Relaxed structures: amorphous SiO2/HfO2 with an oxide layer of 75% Zr and 25% Li

Each slab has the added oxide between SiO2 below and HfO2 above. Learned potentials melted, quenched and relaxed it. DFT then relaxed only its middle, for up to 12 steps.

A slab (Hf24Li2O109Si24Zr6), relaxed in r2SCAN:
165
Lattice="10.5 0 0 0 10.5 0 0 0 29" pbc="T T F"
O 9.397 2.346 5.346
O 0.727 4.237 5.379
O 8.346 4.826 5.353
Si 9.644 3.925 5.747
O 1.41 1.772 5.815
O 10.32 10.194 5.836
O 3.377 3.662 6.023
O 6.551 6.678 5.959
Si 10.37 1.303 6.132
Si 1.814 3.294 6.226
O 2.364 9.515 6.34
Si 7.235 5.285 6.469
O 6.019 4.172 6.614
O 4.699 8.564 6.564
Si 0.819 9.331 6.791
O 4.219 6.012 6.884
Si 4.443 4.417 7.007
Si 5.361 7.169 6.951
O 0.429 7.787 7.12
O 9.6 4.135 7.334
Si 3.451 9.07 7.469
O 9.992 1.498 7.713
O 1.483 3.366 7.824
O 7.773 5.666 7.979
O 2.749 7.837 8.306
O 0.869 9.965 8.291
O 4.112 3.984 8.531
Si 0.24 4.218 8.453
Si 1.226 7.245 8.468
O 5.928 7.349 8.479
O 4.053 10.207 8.472
O 0.948 5.666 8.564
Si 10.428 0.563 8.966
Si 7.05 6.372 9.226
O 8.953 0.321 9.665
O 6.263 0.509 9.726
O 0.571 7.783 9.823
O 10.328 3.726 9.912
Si 4.822 10.307 9.932
O 0.787 1.321 10.114
Si 3.77 4.063 10.097
O 8.144 7.222 10.057
O 6.561 5.173 10.216
Si 7.658 0.988 10.428
O 7.55 2.626 10.441
O 2.41 3.319 10.546
O 3.63 5.592 10.645
Si 0.891 2.816 10.735
O 3.699 0.646 10.793
O 4.962 3.228 10.785
O 5.108 9.018 10.895
Si 6.49 3.744 11.016
Si 0.816 8.096 11.371
O 1.566 9.532 11.419
Si 8.359 7.371 11.661
Si 2.807 10.437 11.92
O 7.79 0.487 11.969
O 1.838 7.024 12.024
O 9.782 8.184 11.966
Si 3.247 6.194 12.123
O 7.029 8.092 12.221
O 0.589 2.88 12.303
O 8.575 5.915 12.366
Si 5.357 8.513 12.486
O 6.555 3.863 12.62
O 4.497 7.112 12.638
O 3.806 9.604 12.943
O 2.113 0.96 13.003
Li 0.122 1.156 13.036
O 2.964 4.944 13.113
Hf 2.193 3.194 13.606
Zr 7.817 0.042 13.891
Si 8.644 5.569 13.959
O 5.939 9.085 14.045
O 3.962 2.438 14.159
Zr 5.805 3.09 14.305
O 8.681 4.012 14.386
O 1.16 9.05 14.398
O 9.389 1.152 14.553
O 9.944 6.319 14.586
O 6.635 1.336 14.686
O 7.372 6.266 14.692
Hf 2.657 10.233 14.698
O 8.572 8.847 14.95
O 0.955 3.45 15.058
Hf 6.744 7.884 15.511
Zr 10.469 7.945 15.521
Zr 9.671 2.834 15.684
O 1.696 0.911 15.817
O 5.579 4.301 15.822
O 4.792 7.072 15.755
O 1.895 6.813 15.871
Si 3.301 7.505 16.223
O 3.238 9.125 16.333
O 8.047 3.519 17.081
O 7.281 8.922 17.226
O 10.393 9.346 17.305
Zr 5.095 5.306 17.361
O 10.207 1.488 17.487
O 10.483 4.199 17.474
O 3.283 4.281 17.472
O 6.97 6.376 17.5
O 10.245 6.742 17.46
Hf 1.585 0.341 17.729
O 6.988 1.076 17.675
O 3.423 6.838 17.745
O 3.394 1.257 17.816
Hf 8.627 0.013 17.901
Hf 8.71 5.244 17.934
Hf 1.639 5.36 17.881
Li 5.198 0.393 18.112
O 5.457 3.895 18.755
O 1.841 9.14 18.946
Hf 7.024 2.578 18.993
Hf 3.585 2.783 19.016
Zr 6.904 7.912 19.034
O 5.209 9.193 18.964
Hf 10.418 2.799 19.144
Hf 10.441 8.033 19.06
O 1.688 3.888 19.311
Hf 3.617 8.167 19.265
O 8.7 9.166 19.364
O 1.45 1.356 19.511
O 8.683 3.963 19.477
O 1.517 6.604 19.514
O 8.701 6.645 19.531
O 8.746 1.348 19.551
O 5.235 1.574 19.634
O 5.201 6.686 19.564
O 3.433 2.557 21.204
O 6.933 2.559 21.205
O 10.427 2.561 21.206
O 3.432 7.809 21.216
O 6.933 7.811 21.217
O 10.425 7.812 21.218
O 3.434 0.03 21.401
O 6.935 0.031 21.404
O 10.434 0.033 21.404
O 3.435 5.284 21.408
O 6.936 5.284 21.409
O 10.435 5.285 21.412
Hf 1.684 1.146 21.687
Hf 5.186 1.145 21.687
Hf 8.684 1.149 21.69
Hf 1.684 6.398 21.701
Hf 5.186 6.397 21.701
Hf 8.684 6.402 21.704
Hf 3.435 3.808 22.79
Hf 6.936 3.808 22.792
Hf 10.435 3.809 22.793
Hf 3.434 9.064 22.796
Hf 6.934 9.063 22.799
Hf 10.433 9.065 22.8
O 1.683 2.515 23.158
O 5.184 2.514 23.159
O 8.683 2.516 23.165
O 1.688 4.956 23.224
O 5.185 4.955 23.223
O 8.686 4.957 23.225
O 1.682 7.769 23.171
O 5.183 7.768 23.173
O 8.682 7.769 23.179
O 1.685 10.211 23.218
O 5.183 10.211 23.219
O 8.685 10.212 23.221

A slab (Hf24Li2O109Si24Zr6), relaxed in r2SCAN:
165
Lattice="10.5 0 0 0 10.5 0 0 0 29" pbc="T T F"
O 9.19 0.723 5.326
O 6.332 1.3 5.306
O 3.861 0.31 5.469
O 1.359 10.039 5.552
O 3.289 8.157 5.732
O 3.444 5.372 5.885
Si 7.74 1.018 6.08
Si 2.856 9.693 6.115
Si 10.483 0.13 6.197
Si 4.929 1.329 6.159
O 4.402 2.863 6.239
Si 3.821 6.833 6.512
O 5.456 6.79 6.529
Si 3.469 4.04 6.835
O 7.414 4.981 6.798
O 1.947 3.514 6.885
O 8.003 7.577 6.895
O 7.447 10.14 6.862
O 9.841 3.925 7.033
O 0.426 1.409 7.067
O 7.867 2.301 7.066
O 9.927 9.384 7.071
Si 6.879 6.454 7.223
Si 0.567 2.962 7.459
Si 8.284 3.799 7.494
Si 8.409 9.022 7.5
O 5.157 0.792 7.693
O 3.045 9.826 7.745
O 3.082 6.84 7.99
O 3.98 4.497 8.34
O 5.314 8.679 8.513
Si 4.472 10.071 8.518
O 6.716 6.516 8.843
O 0.556 2.949 9.077
O 8.104 3.951 9.086
Si 3.423 5.787 9.137
O 8.279 9.181 9.092
Si 5.737 7.536 9.642
O 9.682 0.732 9.818
O 4.211 0.015 10.039
O 1.725 1.001 10.093
O 2.189 5.342 10.073
O 4.501 6.574 10.058
Si 0.336 1.816 10.212
O 5.69 3.303 10.277
Si 9.29 9.741 10.293
Si 7.261 3.771 10.465
O 0.168 8.934 10.746
Si 3.029 0.654 10.935
O 6.29 8.194 10.997
O 7.168 5.167 11.301
O 8.035 2.68 11.399
O 3.589 2.055 11.526
Si 4.64 3.296 11.537
O 2.334 7.378 11.529
Si 2.508 5.726 11.63
O 8.295 9.797 11.584
O 0.025 2.335 11.728
O 3.891 4.718 11.844
Si 1.398 8.68 11.838
O 2.509 9.973 11.946
Si 7.192 8.775 12.216
Li 7.072 1.23 12.617
Si 9.207 2.778 12.64
O 5.672 2.895 12.755
O 1.604 5.285 12.844
O 9.223 4.361 13.046
O 7.864 7.562 13.025
Zr 7.726 5.588 13.106
O 6.326 9.735 13.208
O 0.931 8.685 13.363
O 8.482 1.864 13.771
Si 5.525 3.468 14.27
O 4.218 8.345 14.3
O 4.27 0.339 14.419
O 0.624 2.989 14.427
O 6.36 4.838 14.368
O 3.939 3.52 14.549
Zr 2.441 9.524 14.47
Si 5.285 9.548 14.507
Zr 2.024 4.316 14.554
O 2.011 0.822 15.277
O 5.967 2.317 15.325
O 6.043 9.606 15.908
Zr 3.837 1.723 16.012
Zr 7.892 1.751 16.012
O 2.193 5.573 16.023
O 9.441 0.44 16.132
Hf 0.468 1.93 16.14
O 9.199 3.163 16.21
Li 3.4 7.195 16.175
O 2.235 8.746 16.183
O 2.303 2.998 16.448
O 3.928 0.344 17.556
O 7.446 0.481 17.688
O 4.529 2.809 17.695
O 0.822 0.474 17.762
O 7.361 2.983 17.849
O 7.45 5.549 17.839
O 0.301 5.573 17.838
Hf 2.103 4.604 17.878
O 4.088 5.434 17.889
O 4.129 8.256 17.891
O 7.625 8.452 17.889
O 0.429 3.047 17.982
O 0.399 8.452 17.98
Hf 5.829 9.545 18.009
Hf 9.3 9.741 17.991
Hf 2.275 9.484 18.099
Zr 9.168 4.356 18.191
Hf 5.793 4.408 18.323
O 9.329 0.635 19.436
Hf 0.713 1.688 19.45
Hf 4.053 1.708 19.383
Hf 7.49 1.697 19.424
Hf 4.029 6.924 19.421
Hf 0.406 7.001 19.398
Hf 7.534 7.039 19.398
O 5.738 0.534 19.499
O 2.2 5.904 19.482
O 2.403 0.53 19.659
O 2.378 3.116 19.692
O 9.197 5.856 19.688
O 9.135 3.146 19.846
O 5.786 5.842 19.752
O 2.295 8.358 19.818
O 5.817 8.372 19.8
O 5.781 3.109 19.906
O 9.231 8.411 19.867
O 0.527 1.986 21.512
O 4.024 1.986 21.514
O 7.526 1.986 21.514
O 0.528 7.237 21.517
O 4.025 7.236 21.518
O 7.523 7.237 21.517
O 0.525 4.507 21.705
O 4.025 4.508 21.71
O 7.526 4.508 21.708
O 0.525 9.757 21.708
O 4.028 9.76 21.707
O 7.524 9.758 21.711
Hf 2.275 3.39 21.998
Hf 5.775 3.391 21.998
Hf 9.275 3.39 21.998
Hf 2.276 8.64 22.001
Hf 5.774 8.639 22.004
Hf 9.275 8.64 22.002
Hf 0.526 0.725 23.094
Hf 4.027 0.725 23.096
Hf 7.526 0.723 23.097
Hf 0.526 5.973 23.096
Hf 4.025 5.974 23.099
Hf 7.525 5.974 23.097
O 2.274 2.014 23.471
O 5.776 2.008 23.465
O 9.275 2.01 23.467
O 2.273 4.822 23.525
O 5.776 4.819 23.527
O 9.276 4.82 23.525
O 2.275 7.264 23.473
O 5.772 7.259 23.473
O 9.275 7.261 23.471
O 2.277 10.074 23.524
O 5.774 10.068 23.532
O 9.276 10.07 23.529

A slab (Hf24Li2O109Si24Zr6), relaxed in r2SCAN:
165
Lattice="10.5 0 0 0 10.5 0 0 0 29" pbc="T T F"
O 3.067 4.83 5.348
O 4.667 7.1 5.416
O 5.625 4.54 5.468
O 2.52 8.545 5.543
O 5.421 1.825 5.729
O 1.335 2.779 5.758
O 0.708 10.421 5.8
Si 4.436 5.567 5.862
O 0.04 7.7 5.878
O 4.965 9.688 5.861
O 9.241 5.176 5.988
O 3.071 0.876 6.249
O 7.597 3.036 6.227
Si 4.02 8.399 6.152
Si 5.995 3.208 6.333
Si 1.106 8.886 6.261
Si 1.522 1.25 6.363
Si 2.011 4.146 6.39
Si 4.64 0.647 6.494
Si 10.241 6.297 6.656
O 1.077 5.396 6.844
Si 8.636 4.002 6.958
O 4.352 5.691 7.483
O 9.753 3.099 7.699
O 2.792 3.655 7.743
O 3.855 8.33 7.782
O 1.115 1.322 7.908
O 5.402 3.393 7.857
O 1.316 8.785 7.887
O 5.012 0.699 8.079
O 7.817 4.798 8.114
O 9.558 6.74 8.075
Si 4.153 4.334 8.342
Si 10.461 2.067 8.717
Si 2.661 8.774 8.804
Si 8.626 5.834 9.044
O 9.469 0.89 9.263
O 2.923 10.326 9.276
Li 5.535 8.127 9.389
Si 4.369 0.49 9.543
O 3.929 4.251 9.929
O 7.373 6.474 9.869
O 0.491 2.795 10.036
O 1.963 5.741 9.959
O 9.733 5.336 10.114
O 2.879 7.993 10.16
O 4.917 6.512 10.27
O 7.701 9.838 10.294
O 4.513 1.857 10.353
O 5.217 9.861 10.351
Si 9.213 10.4 10.521
O 10.285 9.166 10.611
Si 3.27 6.493 10.653
O 6.173 4.147 10.902
Si 0.632 5.604 10.901
Si 6.28 5.78 10.895
Si 4.742 3.308 11.024
Si 6.5 10.065 11.38
Si 0.145 2.955 11.644
O 0.649 6.953 11.794
O 9.043 3.076 11.931
O 9.209 0.504 12.018
O 0.824 4.406 11.951
Si 10.31 8.309 12.02
O 6.511 0.953 12.16
O 3.317 6.278 12.206
O 8.8 7.796 12.252
O 6.659 6.23 12.385
O 6.401 8.786 12.355
O 0.956 1.829 12.471
O 4.239 3.304 12.532
Si 7.357 7.607 12.916
Zr 7.949 1.98 13.245
O 0.443 9.14 13.246
Hf 0.054 0.579 13.723
Zr 2.771 5.979 14.08
O 6.623 2.919 14.333
O 8.61 0.117 14.514
O 9.665 2.454 14.466
Zr 4.696 3.253 14.499
O 7.513 7.626 14.489
O 1.431 4.707 14.644
O 4.378 5.128 14.817
O 2.401 7.614 15.052
O 3.009 2.473 15.32
O 1.073 0.341 15.391
O 5.97 9.693 15.378
Hf 10.463 3.939 15.584
O 9.336 5.473 15.698
Zr 7.944 9.123 15.686
Zr 1.38 8.898 16.089
O 9.915 8.287 16.178
O 3.282 10.132 16.273
Si 4.875 10.331 16.316
O 5.177 1.446 16.583
Zr 2.323 1.507 16.797
O 0.452 2.461 17.053
Hf 9.573 6.537 17.352
O 7.623 7.729 17.454
O 0.606 5.104 17.629
O 4.936 4.774 17.729
O 8.173 10.325 17.695
O 5.286 9.854 17.825
O 1.617 7.902 17.861
O 0.961 10.491 17.897
O 8.045 2.379 18.036
O 8.05 5.282 18.031
Li 2.799 6.387 18.084
Hf 6.448 1.118 18.22
Hf 9.764 1.173 18.203
Hf 6.201 6.279 18.287
O 4.387 7.288 18.403
O 2.727 2.712 18.545
O 9.781 7.81 19.143
Hf 1.033 3.956 19.233
Hf 4.376 3.799 19.296
Hf 8.078 8.868 19.316
Hf 8.209 3.889 19.438
Hf 0.993 9.074 19.353
O 5.738 2.375 19.45
Hf 4.718 8.87 19.463
O 10.034 2.561 19.573
O 2.726 5.027 19.834
O 6.479 7.694 19.771
O 2.887 9.777 19.826
O 9.76 10.308 19.835
O 6.329 4.96 19.895
O 9.841 5.02 19.926
O 6.472 10.296 19.872
O 1.087 3.813 21.527
O 4.584 3.811 21.529
O 8.084 3.812 21.527
O 1.085 9.063 21.526
O 4.584 9.061 21.527
O 8.085 9.062 21.524
O 1.087 1.09 21.72
O 4.586 1.089 21.721
O 8.085 1.089 21.72
O 1.086 6.339 21.721
O 4.585 6.338 21.724
O 8.086 6.338 21.72
Hf 2.835 5.225 22.013
Hf 6.335 5.225 22.012
Hf 9.836 5.226 22.011
Hf 2.835 10.476 22.011
Hf 6.335 10.476 22.009
Hf 9.836 10.477 22.009
Hf 1.086 2.561 23.11
Hf 4.586 2.561 23.111
Hf 8.086 2.561 23.11
Hf 1.086 7.813 23.11
Hf 4.587 7.811 23.111
Hf 8.086 7.811 23.108
O 2.837 1.414 23.535
O 6.336 1.415 23.535
O 9.835 1.414 23.534
O 2.833 3.856 23.487
O 6.335 3.857 23.486
O 9.835 3.855 23.483
O 2.836 6.665 23.536
O 6.337 6.666 23.534
O 9.836 6.664 23.535
O 2.833 9.106 23.484
O 6.336 9.107 23.483
O 9.834 9.105 23.481

A slab (Hf24Li2O109Si24Zr6), relaxed in r2SCAN:
165
Lattice="10.5 0 0 0 10.5 0 0 0 29" pbc="T T F"
O 4.816 9.271 5.355
O 5.303 1.534 5.482
O 2.946 6.941 5.579
O 7.318 10.379 5.567
O 1.127 8.597 5.669
O 5.71 4.229 5.782
Si 5.718 0.02 5.929
O 1.994 0.681 5.999
O 0.053 6.23 6.146
O 5.503 6.865 6.063
Si 4.252 7.87 6.071
O 3.381 3.003 6.33
O 7.854 5.862 6.281
Si 1.434 7.113 6.264
O 9.991 10.393 6.273
O 0.699 2.908 6.439
Si 5.011 2.874 6.364
Si 1.025 9.971 6.498
Si 8.499 0.38 6.579
O 8.59 2.023 6.556
Si 6.28 5.552 6.57
Si 2.096 2.129 6.755
Si 9.253 5.872 7.114
Si 9.8 2.844 7.286
O 3.852 8.416 7.538
O 5.594 0.103 7.552
O 9.397 4.352 7.652
O 5.571 2.79 7.908
O 1.685 7.072 7.884
O 1.512 9.627 8.028
O 8.112 10.235 8.022
O 6.005 5.307 8.171
O 2.183 1.842 8.359
O 9.069 6.907 8.377
Si 2.499 8.381 8.42
O 10.091 1.973 8.623
Si 6.66 10.375 8.734
Si 5.738 3.947 9.047
O 6.159 8.909 9.184
Si 1.05 2.067 9.518
O 4.201 4.085 9.621
O 6.734 0.841 10.003
Si 8.895 6.705 9.98
O 2.646 8.291 10.014
O 1.571 3.504 10.164
O 6.717 3.82 10.287
Li 0.551 9.503 10.265
O 8.937 5.163 10.413
O 7.498 7.274 10.528
Si 6.164 8.146 10.589
O 1.021 0.922 10.658
Si 2.982 4.186 10.674
O 10.11 7.48 10.725
O 4.911 7.158 10.768
O 2.72 5.766 11.022
Si 3.337 7.263 11.143
Si 7.871 4.343 11.321
Si 6.511 0.419 11.557
O 8.675 2.987 11.689
O 6.077 9.365 11.68
O 3.459 3.387 12.013
O 5.438 1.476 12.089
O 0.235 9.294 12.197
O 7.875 0.581 12.419
Si 10.086 7.811 12.361
O 3.134 8.033 12.53
O 7.36 5.126 12.622
Zr 1.109 0.484 12.791
Si 4.192 2.209 12.84
Si 8.674 1.932 12.877
O 3.112 0.995 13.035
O 8.611 7.74 12.955
O 0.479 6.728 13.218
O 10.175 1.655 13.36
O 4.923 2.842 14.148
O 5.971 7.632 14.114
Zr 3.403 9.23 14.114
O 7.893 2.437 14.193
Zr 7.514 6.497 14.174
O 1.617 9.891 14.412
O 5.126 10.22 14.558
Si 0.174 6.141 14.719
O 10.247 4.595 14.797
Zr 6.367 1.27 15.129
O 9.355 6.954 15.324
O 7.149 4.793 15.591
O 1.241 6.752 15.789
Zr 9.135 3.182 15.883
Zr 5.267 4.076 15.921
O 4.132 5.579 15.906
O 3.788 8.306 15.866
Hf 5.856 8.654 15.876
O 7.254 10.135 15.983
O 10.459 1.888 16.401
O 7.071 7.207 16.421
O 4.863 1.873 16.452
O 7.509 2.034 16.625
Hf 10.118 7.926 17.018
Hf 2.897 6.744 17.098
O 9.515 9.785 17.48
O 9.021 4.222 17.673
O 2.303 5.038 17.842
Hf 7.508 5.76 17.766
O 5.592 9.64 17.811
O 2.354 0.1 17.946
O 5.833 4.397 17.855
Hf 7.603 0.347 18.021
O 1.35 7.968 18.017
Hf 0.348 0.846 18.093
Hf 4.301 0.896 18.132
O 9.172 6.904 18.287
O 8.999 1.56 18.831
O 3.804 7.723 18.752
O 6.118 1.595 18.871
O 3.709 2.531 19.041
O 0.819 2.532 19.061
O 6.661 6.981 19.076
Hf 2.231 3.985 19.43
Hf 2.272 9.131 19.397
Hf 9.425 3.466 19.518
Hf 5.589 3.46 19.597
Hf 5.625 8.512 19.585
O 7.352 9.706 19.766
O 7.515 4.351 19.871
O 0.586 10.119 19.855
O 4.04 10.099 19.912
O 0.394 4.823 19.968
O 4.058 4.795 20.008
Li 8.773 7.88 19.968
O 2.215 1.363 21.524
O 5.711 1.359 21.526
O 9.216 1.358 21.53
O 2.217 6.613 21.532
O 5.713 6.609 21.535
O 9.212 6.609 21.535
O 2.21 4.086 21.727
O 5.711 4.085 21.726
O 9.216 4.082 21.726
O 2.211 9.337 21.73
O 5.714 9.332 21.725
O 9.212 9.333 21.721
Hf 0.463 5.197 22.019
Hf 3.962 5.199 22.02
Hf 7.465 5.199 22.017
Hf 0.461 10.449 22.011
Hf 3.964 10.447 22.012
Hf 7.462 10.448 22.012
Hf 2.212 2.61 23.112
Hf 5.711 2.612 23.11
Hf 9.213 2.612 23.113
Hf 2.212 7.863 23.116
Hf 5.714 7.861 23.117
Hf 9.213 7.865 23.114
O 0.47 1.317 23.485
O 3.964 1.317 23.484
O 7.456 1.32 23.482
O 0.461 3.757 23.545
O 3.958 3.757 23.54
O 7.464 3.759 23.537
O 0.469 6.569 23.488
O 3.963 6.566 23.494
O 7.465 6.569 23.49
O 0.458 9.01 23.539
O 3.964 9.007 23.538
O 7.463 9.01 23.538

A slab (Hf24Li2O109Si24Zr6), relaxed in r2SCAN:
165
Lattice="10.5 0 0 0 10.5 0 0 0 29" pbc="T T F"
O 3.835 1.949 5.496
O 5.42 7.312 5.495
O 4.566 9.791 5.578
O 4.214 4.76 5.743
O 7.179 9.641 5.656
O 2.009 0.063 5.929
O 2.869 7.014 6.033
O 0.617 8.298 5.986
O 9.753 10.49 5.988
Si 3.579 0.453 6.139
O 0.619 5.64 6.122
Si 5.799 8.831 6.061
Si 4.319 6.324 6.238
O 7.817 1.751 6.345
Si 3.627 3.347 6.342
Si 8.202 0.136 6.468
O 2.006 3.444 6.519
Si 0.658 9.84 6.484
O 9.778 3.491 6.63
Si 1.352 7.005 6.582
Si 0.667 4.243 6.952
Si 8.435 2.931 7.33
O 3.978 0.544 7.717
O 4.425 3.103 7.737
O 5.976 8.555 7.654
O 4.625 6.351 7.841
O 7.401 4.099 7.853
O 0.725 9.852 8.093
O 8.092 10.269 8.062
O 1.272 7.04 8.215
Si 4.677 1.736 8.576
O 0.771 4.534 8.55
O 8.822 2.155 8.697
Si 5.634 7.336 8.667
O 6.238 1.427 8.9
Si 1.225 8.554 8.993
Si 7.788 0.97 9.111
O 6.863 6.361 9.116
Si 7.236 4.829 9.329
O 2.665 8.88 9.677
O 3.728 1.742 9.9
Si 0.941 4.476 10.142
O 5.144 7.877 10.082
O 8.597 4.837 10.194
O 0.19 8.42 10.197
O 6.162 4.098 10.318
O 2.477 4.012 10.441
O 8.09 0.483 10.595
O 0.804 6 10.682
Li 2.982 6.02 10.724
Si 3.141 2.644 11.102
O 0.018 3.564 11.083
Si 10.435 7.27 11.289
Si 2.89 9.122 11.287
O 8.848 7.429 11.509
Si 9.087 4.159 11.598
O 4.59 5.735 11.586
Si 5.388 4.363 11.74
O 1.626 9.935 11.8
O 8.178 2.829 11.892
O 4.425 3.095 11.939
O 4.307 9.567 11.897
Si 8.509 1.19 11.98
O 2.867 7.586 11.978
O 2.064 1.927 12.052
Zr 5.094 7.671 12.073
O 10.077 0.983 12.245
Si 1.126 0.727 12.61
O 9.088 5.151 12.85
O 0.455 7.28 12.857
O 6.697 7.024 13.092
O 7.5 0.842 13.152
O 6.188 4.396 13.172
Zr 8.72 7.118 13.466
O 2.075 4.861 13.566
Zr 2.247 6.781 13.875
Zr 7.103 2.654 14.076
O 1.213 0.338 14.179
O 4.299 6.898 14.201
O 9.346 8.857 14.237
O 8.97 3.01 14.43
O 3.592 2.716 14.531
Si 2.417 3.725 14.736
Zr 6.034 5.939 14.853
O 0.963 3.033 15.156
O 7.535 7.151 15.419
Zr 0.077 9.718 15.385
O 6.608 1.364 15.518
O 1.56 7.949 15.496
Li 4.622 1.694 15.574
Si 9.981 2.615 15.591
O 6.85 4.221 15.637
O 9.624 1.028 15.916
O 2.782 4.781 15.963
Hf 7.678 0.682 17.041
O 9.454 3.283 17.007
O 8.963 9.294 17.02
O 4.126 1.722 17.338
O 6.06 6.081 17.258
O 6.429 9.587 17.416
O 0.992 9.781 17.391
O 0.856 6.086 17.532
O 8.673 6.051 17.5
Hf 7.585 7.775 17.451
Hf 1.995 7.855 17.535
Hf 7.585 4.326 17.593
O 6.872 2.432 17.817
O 1.488 2.583 17.801
Hf 2.251 4.549 17.849
O 3.464 9.307 17.895
Hf 2.506 0.755 18.089
O 3.318 6.505 18.184
O 9.065 0.919 18.679
Hf 5.139 2.411 18.943
O 3.908 4.122 18.884
Hf 10.053 9.619 18.94
Hf 10.248 2.624 18.955
Hf 5.03 5.927 18.99
Hf 10.003 6.057 19.033
Hf 5.117 9.674 19.019
O 8.988 4.234 19.239
O 8.871 7.913 19.15
O 6.021 7.79 19.349
O 6.338 4.376 19.376
O 0.981 7.949 19.352
O 6.312 0.722 19.506
O 0.969 0.758 19.518
O 0.981 4.416 19.509
O 3.767 0.808 19.589
O 5.088 2.575 21.119
O 10.342 2.559 21.12
O 5.091 6.065 21.119
O 10.346 6.062 21.121
O 5.089 9.563 21.112
O 10.339 9.568 21.115
O 2.366 2.569 21.319
O 7.616 2.569 21.314
O 2.369 6.066 21.315
O 7.621 6.063 21.308
O 2.366 9.568 21.307
O 7.613 9.564 21.318
Hf 1.251 0.817 21.601
Hf 6.504 0.817 21.601
Hf 1.253 4.317 21.606
Hf 6.5 4.317 21.604
Hf 1.254 7.818 21.599
Hf 6.503 7.812 21.6
Hf 3.837 2.569 22.705
Hf 9.087 2.564 22.702
Hf 3.839 6.068 22.704
Hf 9.086 6.063 22.702
Hf 3.837 9.567 22.695
Hf 9.089 9.564 22.7
O 2.69 0.815 23.126
O 5.13 0.819 23.067
O 7.94 0.818 23.128
O 10.38 0.812 23.074
O 2.69 4.32 23.136
O 5.131 4.32 23.079
O 7.939 4.317 23.13
O 10.38 4.313 23.076
O 2.69 7.821 23.125
O 5.131 7.817 23.071
O 7.94 7.81 23.128
O 10.381 7.819 23.068
